Relaxed surfaces of ScPt (Pm-3m)

Miller indices refer to the conventional cell with roughly a = 3.2 Å. A slab's termination, or an adsorbate's site, needn't be the most stable one. Unless it was free, the lattice is the bulk crystal's, which may come from another functional.

A (110) slab (7 Pt and 7 Sc atoms), relaxed in PBEsol:
14
Lattice="3.2597 0 0 0 4.6099 0 0 0 28.7296" pbc="T T F"
Sc 0 0 7.419
Pt 1.63 2.305 7.677
Pt 1.63 0 9.716
Sc 0 2.305 9.774
Sc 0 0 12.049
Pt 1.63 2.305 12.083
Pt 1.63 0 14.365
Sc 0 2.305 14.365
Pt 1.63 2.305 16.646
Sc 0 0 16.68
Pt 1.63 0 19.014
Sc 0 2.305 18.955
Pt 1.63 2.305 21.053
Sc 0 0 21.311

A (211) slab (12 Pt and 12 Sc atoms), relaxed in PBEsol:
24
Lattice="4.6099 0 0 0 5.6459 0 0 0 29.5382" pbc="T T F"
Sc 0 0.173 7.543
Pt 0 2.973 7.737
Sc 2.305 3.802 8.691
Pt 2.305 0.918 8.855
Sc 0 2.015 10.147
Pt 0 4.907 10.142
Sc 2.305 0.115 11.443
Pt 2.305 3.006 11.352
Sc 0 3.788 12.775
Pt 0 0.918 12.894
Sc 2.305 1.912 14.075
Pt 2.305 4.697 14.093
Pt 0 2.831 15.445
Sc 0 5.616 15.463
Pt 2.305 0.964 16.644
Sc 2.305 3.74 16.763
Sc 0 1.767 18.095
Pt 0 4.522 18.186
Pt 2.305 2.621 19.397
Sc 2.305 5.512 19.391
Pt 0 0.964 20.683
Sc 0 3.726 20.847
Pt 2.305 4.555 21.801
Sc 2.305 1.709 21.995

A (221) slab (28 Pt and 28 Sc atoms), relaxed in PBEsol:
56
Lattice="7.2888 0 0 -2.9155 8.7466 0 0 0 30.1117" pbc="T T F"
Sc 0.01 0.004 7.647
Pt 0.836 2.504 8.293
Pt -0.745 7.207 8.252
Sc 2.998 0.95 8.518
Sc 1.334 5.317 8.459
Pt 2.279 8.004 9.157
Pt 3.476 3.614 9.281
Sc 4.407 6.179 9.517
Sc 5.805 2.07 9.561
Pt 0.642 0.206 10.241
Pt -0.634 4.638 10.259
Sc -0.016 7.302 10.723
Sc 1.443 2.876 10.787
Pt 2.153 5.623 11.139
Pt 3.649 1.161 11.209
Sc 4.358 3.889 11.784
Sc 2.904 8.243 11.779
Pt 6.495 2.172 12.325
Pt 5.068 6.539 12.303
Sc 1.457 0.485 12.897
Sc 0.008 4.853 12.886
Pt 2.267 3.171 13.493
Pt 0.738 7.534 13.462
Sc 2.913 5.832 13.936
Sc 4.38 1.452 13.97
Pt 5.13 4.13 14.526
Pt 3.685 8.52 14.518
Sc 0.01 2.44 15.059
Sc -1.467 6.793 15.053
Pt 2.146 0.712 15.594
Pt 0.701 5.102 15.586
Sc 1.451 7.78 16.142
Sc 2.918 3.401 16.175
Pt 5.093 1.699 16.65
Pt 3.564 6.062 16.618
Sc 0.001 0.001 17.215
Sc 5.823 4.38 17.226
Pt 0.763 2.694 17.809
Pt -0.664 7.061 17.787
Sc 2.928 0.99 18.333
Sc 1.473 5.344 18.327
Pt 2.182 8.071 18.903
Pt 3.678 3.609 18.973
Sc 4.388 6.356 19.325
Sc 5.847 1.931 19.389
Pt 0.816 0.28 19.871
Pt -0.824 4.595 19.853
Sc 1.424 3.054 20.595
Sc 0.026 7.162 20.551
Pt 2.355 5.619 20.831
Pt 3.552 1.229 20.955
Sc 2.833 8.283 21.594
Sc 4.497 3.915 21.653
Pt 4.995 6.728 21.819
Pt 6.576 2.026 21.859
Sc 1.447 0.482 22.464

A (111) slab (16 Pt and 16 Sc atoms), relaxed in PBEsol:
32
Lattice="4.6099 0 0 0 7.9845 0 0 0 29.9557" pbc="T T F"
Pt 0 7.976 7.869
Sc 2.305 6.677 8.343
Sc 0 2.625 8.437
Pt 2.305 1.393 9.383
Pt 0 5.269 9.42
Sc 2.305 3.995 10.226
Sc 0 7.968 10.339
Pt 2.305 6.641 11.137
Pt 0 2.652 11.206
Sc 2.305 1.33 12.138
Sc 0 5.314 12.154
Pt 2.305 4 13.033
Pt 0 7.964 13.158
Sc 0 2.667 14.045
Sc 2.305 6.642 14.02
Pt 2.305 1.35 14.933
Pt 0 5.304 15.023
Sc 0 0.011 15.936
Sc 2.305 3.987 15.911
Pt 2.305 6.674 16.798
Pt 0 2.653 16.923
Sc 2.305 1.34 17.802
Sc 0 5.324 17.818
Pt 0 0.012 18.818
Pt 2.305 4.002 18.75
Sc 2.305 6.671 19.617
Sc 0 2.658 19.73
Pt 2.305 1.384 20.536
Pt 0 5.26 20.573
Sc 2.305 4.028 21.518
Sc 0 7.961 21.612
Pt 2.305 6.662 22.087
